Relaxed structures: Fm-3m Pt(100) on P42/nmc HgI2(001)

5 cells of Pt(100) on 2 of HgI2(001), with [031] along [110]; the film is strained by +0.1% and +0.1% in the plane and +0.0% along its normal. The learned potential PET-MAD placed the film on the substrate, for up to three pairs of terminations. DFT then relaxed up to 6 Å on each side of the interface, with the rest of the substrate held and the rest of the film rigid, and the same atoms of each slab alone.

The interface (Hg8I16Pt30), relaxed in r2SCAN+rVV10:
54
Lattice="4.4026 4.4026 0 -4.4026 4.4026 0 0 0 48" pbc="T T F"
I -2.188 4.402 6.993
I 2.215 4.402 6.993
Hg -4.388 4.395 8.765
Hg 0.015 4.395 8.765
I 0.012 2.2 10.53
I 0.012 6.602 10.53
I -2.201 4.403 13.177
I 2.201 4.403 13.177
Hg -2.201 2.201 14.947
Hg 2.201 2.201 14.947
I 0 2.201 16.717
I 0 6.604 16.717
I -2.201 4.403 19.463
I 2.201 4.403 19.463
Hg 0 0 21.233
Hg 0 4.403 21.233
I 0 2.201 23.003
I 0 6.604 23.003
I 2.219 4.754 25.849
Hg -2.204 6.41 26.033
I -2.194 3.73 26.074
Hg 2.258 4.649 28.716
I 0.128 2.278 28.999
I -0.076 6.618 29.017
Pt 1.453 1.754 31.224
Pt -1.376 2.619 31.214
Pt -0.394 5.17 31.228
Pt 0.478 8.01 31.216
Pt 2.241 4.388 31.311
Pt -0.386 0.867 33.217
Pt 0.457 3.522 33.213
Pt -2.173 4.395 33.197
Pt 1.368 6.174 33.213
Pt -1.288 7.019 33.216
Pt 1.353 1.752 35.156
Pt -1.28 2.637 35.157
Pt 2.238 4.395 35.16
Pt -0.407 5.278 35.153
Pt 0.479 7.911 35.159
Pt -0.403 0.872 37.102
Pt 0.477 3.513 37.102
Pt -2.164 4.394 37.102
Pt 1.358 6.155 37.102
Pt -1.284 7.035 37.102
Pt 1.359 1.752 39.06
Pt -1.283 2.633 39.06
Pt 2.239 4.394 39.06
Pt -0.402 5.274 39.06
Pt 0.478 7.916 39.06
Pt -0.402 0.874 40.971
Pt 0.479 3.515 40.971
Pt -2.163 4.396 40.971
Pt 1.359 6.157 40.971
Pt -1.282 7.037 40.971

The strained slab of Fm-3m Pt(100) alone (Pt30), relaxed in r2SCAN+rVV10:
30
Lattice="4.4026 4.4026 0 -4.4026 4.4026 0 0 0 23.04" pbc="T T F"
Pt 1.373 1.737 6.674
Pt -1.269 2.62 6.674
Pt 2.254 4.379 6.674
Pt -0.389 5.26 6.674
Pt 0.493 7.902 6.674
Pt -0.392 0.854 8.582
Pt 0.49 3.495 8.582
Pt -2.152 4.376 8.583
Pt 1.37 6.136 8.582
Pt -1.271 7.018 8.582
Pt 1.368 1.731 10.54
Pt -1.274 2.611 10.541
Pt 2.249 4.372 10.541
Pt -0.393 5.253 10.54
Pt 0.487 7.894 10.541
Pt -0.392 0.849 12.497
Pt 0.489 3.491 12.497
Pt -2.153 4.371 12.497
Pt 1.369 6.132 12.497
Pt -1.272 7.013 12.497
Pt 1.37 1.73 14.456
Pt -1.271 2.611 14.456
Pt 2.251 4.372 14.456
Pt -0.391 5.252 14.456
Pt 0.49 7.894 14.456
Pt -0.39 0.851 16.366
Pt 0.49 3.493 16.366
Pt -2.151 4.373 16.366
Pt 1.371 6.134 16.366
Pt -1.271 7.015 16.366
